Relaxed point defects in Ga3F8 (C2/c)

Each is one defect in a periodic cell, named by the atoms that it adds and removes. Nearby atoms may have rearranged, and its site needn't be the most stable one. Unless it was free, the lattice is the bulk crystal's, which may come from another functional.

One Ga vacancy (F128Ga47, net moment 1 μB), relaxed in r2SCAN:
175
Lattice="-1.3907 0 10.4006 2.0861 9.8432 -15.6009 -20.6067 2.4608 0.2515" pbc="T T T"
F -1.71 10.224 -14.107
F -4.426 9.591 -13.633
F -17.47 11.507 -13.602
Ga -15.664 11.002 -13.283
F -13.895 10.395 -13.194
Ga -12.116 11.037 -13.09
F -6.769 10.49 -12.775
F -9.124 9.555 -11.905
Ga 1.445 8.603 -11.687
F -2.038 9.601 -11.504
F -11.912 10.102 -11.46
F -4.781 10.166 -11.03
F -14.28 9.19 -10.601
Ga -12.493 8.583 -10.493
Ga -8.916 8.613 -10.277
F -7.132 9.225 -10.17
Ga -5.341 8.642 -10.062
F -3.552 8.038 -9.953
Ga -1.781 8.682 -9.857
F -0.014 9.279 -9.784
F -16.659 10.073 -9.707
F -9.479 10.131 -9.304
F -5.914 7.122 -9.094
F -12.287 9.524 -8.864
F -2.397 10.202 -8.924
Ga -19.296 8.395 -8.83
F -8.704 7.673 -8.649
F -5.125 9.582 -8.434
F -1.539 7.726 -8.227
F -18.207 11.649 -8.153
Ga -16.454 11.041 -8.077
F -14.648 10.447 -7.991
Ga -12.854 11.04 -7.891
F -11.058 6.727 -7.785
F -7.466 10.504 -7.571
Ga -5.702 6.186 -7.465
F -3.92 6.823 -7.368
Ga -2.149 6.216 -7.272
F -16.99 9.488 -7.099
F -0.352 5.722 -6.904
F -13.394 7.635 -6.919
F -9.817 9.551 -6.705
F -6.265 7.703 -6.488
F -16.116 7.005 -6.449
F -2.742 4.7 -6.316
F -2.731 9.597 -6.307
F -12.615 10.1 -6.268
F -9.039 7.095 -6.051
F -5.478 5.249 -5.837
F -5.475 10.164 -5.834
F -1.937 7.183 -5.616
F -18.493 7.885 -5.583
Ga -16.703 8.501 -5.501
F -14.947 9.179 -5.405
Ga -13.166 8.578 -5.292
F -11.382 7.99 -5.19
Ga 0.43 6.136 -5.093
Ga -9.606 8.613 -5.077
F -7.821 4.307 -4.964
F -7.828 9.234 -4.964
Ga -19.639 11.172 -5.017
Ga -6.044 8.647 -4.861
F -4.259 8.056 -4.751
Ga -2.469 3.799 -4.675
Ga -2.502 8.727 -4.655
F -0.691 4.447 -4.616
F -17.335 5.134 -4.504
F -0.726 9.38 -4.546
F -17.276 10.043 -4.528
F -13.732 7.058 -4.32
F -10.169 5.208 -4.103
F -10.174 10.13 -4.102
F -6.594 7.126 -3.885
F -16.451 7.62 -3.859
F -12.962 4.6 -3.663
F -3.076 5.295 -3.718
F -12.94 9.521 -3.664
F -9.394 7.674 -3.449
F -5.81 4.666 -3.236
F -2.219 2.802 -3.075
F -18.821 6.775 -2.986
F -2.232 7.763 -3.042
Ga -17.106 6.128 -2.876
F -15.324 5.497 -2.8
Ga -13.537 6.118 -2.691
F -11.747 6.723 -2.578
Ga -9.95 6.152 -2.476
F -8.155 5.579 -2.368
Ga -6.364 6.186 -2.26
F -4.575 6.791 -2.154
Ga -2.779 6.185 -2.067
F -1.026 5.641 -2.008
F -17.703 4.578 -1.887
F -17.683 9.509 -1.913
F -14.092 7.644 -1.723
F -10.505 4.63 -1.503
Ga -20.371 6.303 -1.398
F -6.924 2.782 -1.284
F -6.937 7.704 -1.291
F -16.807 7.029 -1.236
F -3.382 4.674 -1.095
F -13.328 5.181 -1.063
F -9.74 2.171 -0.849
F -9.737 7.097 -0.849
F -6.158 5.249 -0.631
F -2.551 2.212 -0.466
F -2.568 7.172 -0.447
F -19.19 7.923 -0.377
F -19.255 2.948 -0.315
Ga -17.472 3.609 -0.265
Ga -17.444 8.536 -0.284
F -15.681 4.233 -0.187
Ga -13.885 3.659 -0.09
F -12.086 3.088 0.013
F -12.09 8.003 0.017
Ga -10.296 3.691 0.124
F -8.506 4.292 0.235
Ga -6.703 3.724 0.342
F -4.904 3.152 0.455
Ga -3.1 3.74 0.531
F -1.358 4.323 0.658
F -18.048 5.132 0.684
F -14.428 2.13 0.885
F -14.439 7.06 0.875
F -10.865 5.208 1.095
F -7.269 2.205 1.314
F -17.182 2.684 1.365
F -17.174 7.633 1.358
F -13.663 4.599 1.536
F -3.677 5.274 1.521
F -10.083 2.75 1.751
F -6.498 4.676 1.967
F -2.918 2.787 2.172
F -19.547 6.712 2.218
Ga -17.81 6.112 2.297
F -16.018 5.499 2.389
Ga -14.238 6.116 2.503
F -12.43 1.822 2.623
Ga -10.643 1.231 2.725
Ga -10.659 6.152 2.723
F -8.867 5.564 2.827
Ga -7.076 1.265 2.943
Ga -3.526 1.269 3.134
F -5.298 1.894 3.065
F -1.755 0.71 3.313
F -18.363 4.583 3.297
F -14.789 2.706 3.486
F -11.211 4.629 3.698
F -17.557 2.086 3.937
F -7.647 2.782 3.912
F -14.011 5.175 4.131
F -10.422 2.174 4.352
Ga -21.139 5.012 4.479
F -19.883 3.052 4.726
F -3.262 2.27 4.755
Ga -18.106 3.612 4.912
F -16.348 4.249 5.003
Ga -14.557 3.656 5.11
F -12.773 3.072 5.215
Ga -10.991 3.691 5.325
Ga -7.421 3.725 5.538
F -5.629 3.141 5.634
F -15.137 2.14 6.08
F -7.978 2.203 6.511
F -17.909 2.701 6.545
Ga -0.986 1.011 6.867
F -10.787 2.753 6.953
F -13.146 1.803 7.815
Ga -11.351 1.232 7.924
Ga -7.763 1.264 8.138
F -5.975 1.875 8.239
F -2.448 0.584 8.346
Ga -4.187 1.259 8.324
F -15.491 2.718 8.684
F -18.265 2.106 9.166
